Relaxed point defects in B9C3N8 (Pm)

Each is one defect in a periodic cell, named by the atoms that it adds and removes. Nearby atoms may have rearranged, and its site needn't be the most stable one. Unless it was free, the lattice is the bulk crystal's, which may come from another functional.

One N vacancy (B72C24N63), relaxed in r2SCAN:
159
Lattice="2.7395 4.9971 -6.8006 5.4791 0 -13.6013 -8.169 0 -34.4646" pbc="T T T"
C -0.464 3.748 -51.48
C -1.876 1.246 -48.111
C -1.915 3.76 -48.033
C -0.481 3.759 -47.956
C -3.204 1.249 -44.679
C -3.204 3.748 -44.675
C -1.801 1.249 -44.589
C -1.801 3.748 -44.583
C -1.08 2.499 -44.54
N 1.199 3.748 -44.454
C -4.615 3.751 -41.31
B -5.421 0 -41.228
C -4.654 1.237 -41.233
C -3.221 1.238 -41.156
C -3.208 3.749 -41.193
C -2.496 0 -41.108
N -0.199 1.248 -41.05
C -2.5 2.49 -41.13
B -0.933 2.494 -41.08
N -0.2 3.745 -41.057
B 1.25 3.747 -41.038
C -5.943 1.249 -37.874
C -4.54 1.249 -37.782
C -4.541 3.748 -37.789
C -3.82 0 -37.735
B -2.268 0 -37.682
N -1.54 1.249 -37.653
C -3.82 2.498 -37.739
B -2.268 2.499 -37.683
N -1.54 3.748 -37.654
B -0.095 1.249 -37.633
N 0.629 2.499 -37.623
B -0.095 3.748 -37.634
N 2.795 3.748 -37.61
C -5.947 1.248 -34.393
C -5.224 0 -34.346
B -3.668 0 -34.286
N -2.939 1.252 -34.257
C -5.239 2.507 -34.329
B -3.673 2.503 -34.279
N -0.762 0 -34.227
N 1.413 1.249 -34.213
B -1.49 1.25 -34.237
N -0.761 2.499 -34.226
B 0.686 2.499 -34.218
N -2.939 3.749 -34.249
B -1.489 3.748 -34.235
N 1.414 3.748 -34.212
B 2.861 3.748 -34.209
C -6.559 0 -30.942
B -5.007 0 -30.883
N -4.279 1.249 -30.854
B -5.007 2.499 -30.882
N -2.111 0 -30.822
B -0.668 0 -30.815
B -2.835 1.249 -30.833
N 0.055 1.249 -30.809
B 1.498 1.249 -30.806
N -2.111 2.499 -30.822
B -0.668 2.499 -30.815
N 2.222 2.499 -30.802
B -2.835 3.748 -30.833
N 0.055 3.748 -30.809
B 1.498 3.748 -30.806
N 4.388 3.748 -30.795
B -6.413 0 -27.469
N -3.5 0 -27.424
B -2.053 0 -27.417
N 0.85 0 -27.404
B -4.229 1.249 -27.434
N -1.325 1.249 -27.412
B 0.122 1.249 -27.408
N 3.025 1.251 -27.397
N -3.501 2.498 -27.425
B -2.053 2.498 -27.418
N 0.849 2.499 -27.404
B 2.295 2.498 -27.4
N -1.326 3.748 -27.412
B 0.121 3.748 -27.408
N 3.023 3.748 -27.395
B 4.468 3.747 -27.388
N -4.851 0 -24.021
B -3.408 0 -24.014
N -0.518 0 -24.001
B 0.925 0 -23.999
N -2.684 1.249 -24.008
B -1.241 1.249 -24.005
N 1.648 1.249 -23.994
B 3.092 1.249 -23.992
B -3.407 2.499 -24.014
N -0.518 2.499 -24.001
B 0.926 2.499 -23.999
N 3.815 2.498 -23.988
B -1.241 3.748 -24.005
N 1.649 3.748 -23.995
B 3.093 3.748 -23.994
N 5.982 3.748 -23.983
B -4.794 0 -20.618
N -1.891 0 -20.603
B -0.445 0 -20.599
N 2.456 0 -20.58
B -2.619 1.249 -20.608
N 0.283 1.249 -20.594
N 4.648 1.227 -20.555
B 1.728 1.25 -20.587
N -1.891 2.499 -20.603
B -0.444 2.499 -20.6
N 2.462 2.493 -20.585
B 3.91 2.496 -20.577
N 0.285 3.746 -20.596
B 1.733 3.746 -20.593
N 4.621 3.742 -20.589
B 6.067 3.739 -20.584
N -3.257 0 -17.201
B -1.814 0 -17.199
N 1.076 0 -17.191
B 2.521 0 -17.186
N -1.091 1.249 -17.195
B 0.353 1.249 -17.193
N 3.242 1.249 -17.182
B 4.689 1.249 -17.154
B -1.814 2.498 -17.198
N 1.075 2.499 -17.188
B 2.521 2.498 -17.182
B 0.353 3.748 -17.192
N 3.242 3.748 -17.173
N 5.411 2.498 -17.126
B 4.689 3.748 -17.149
B -3.181 0 -13.8
N -0.285 0 -13.791
B 1.16 0 -13.792
N 4.04 0 -13.8
B -1.007 1.251 -13.792
N 1.882 1.255 -13.788
B 3.328 1.258 -13.783
N -0.277 2.504 -13.784
B 1.171 2.502 -13.776
N 1.909 3.77 -13.754
N 4.045 2.54 -13.748
B 5.501 2.494 -13.661
B 3.341 3.777 -13.73
N -1.664 0 -10.385
B -0.219 0 -10.381
N 0.503 1.249 -10.373
B -0.218 2.499 -10.382
B 1.95 3.748 -10.353
N 2.672 0 -10.342
B 4.113 0 -10.275
B 1.95 1.249 -10.349
N 2.672 2.499 -10.325
B 4.111 2.498 -10.24
B -1.586 0 -6.962
B 0.601 1.22 -6.93
N 1.305 2.457 -6.947
B 2.762 2.503 -6.86
N -0.066 0 -3.556
B 1.374 0 -3.482
B 1.372 2.499 -3.439
B 0.022 0 -0.133
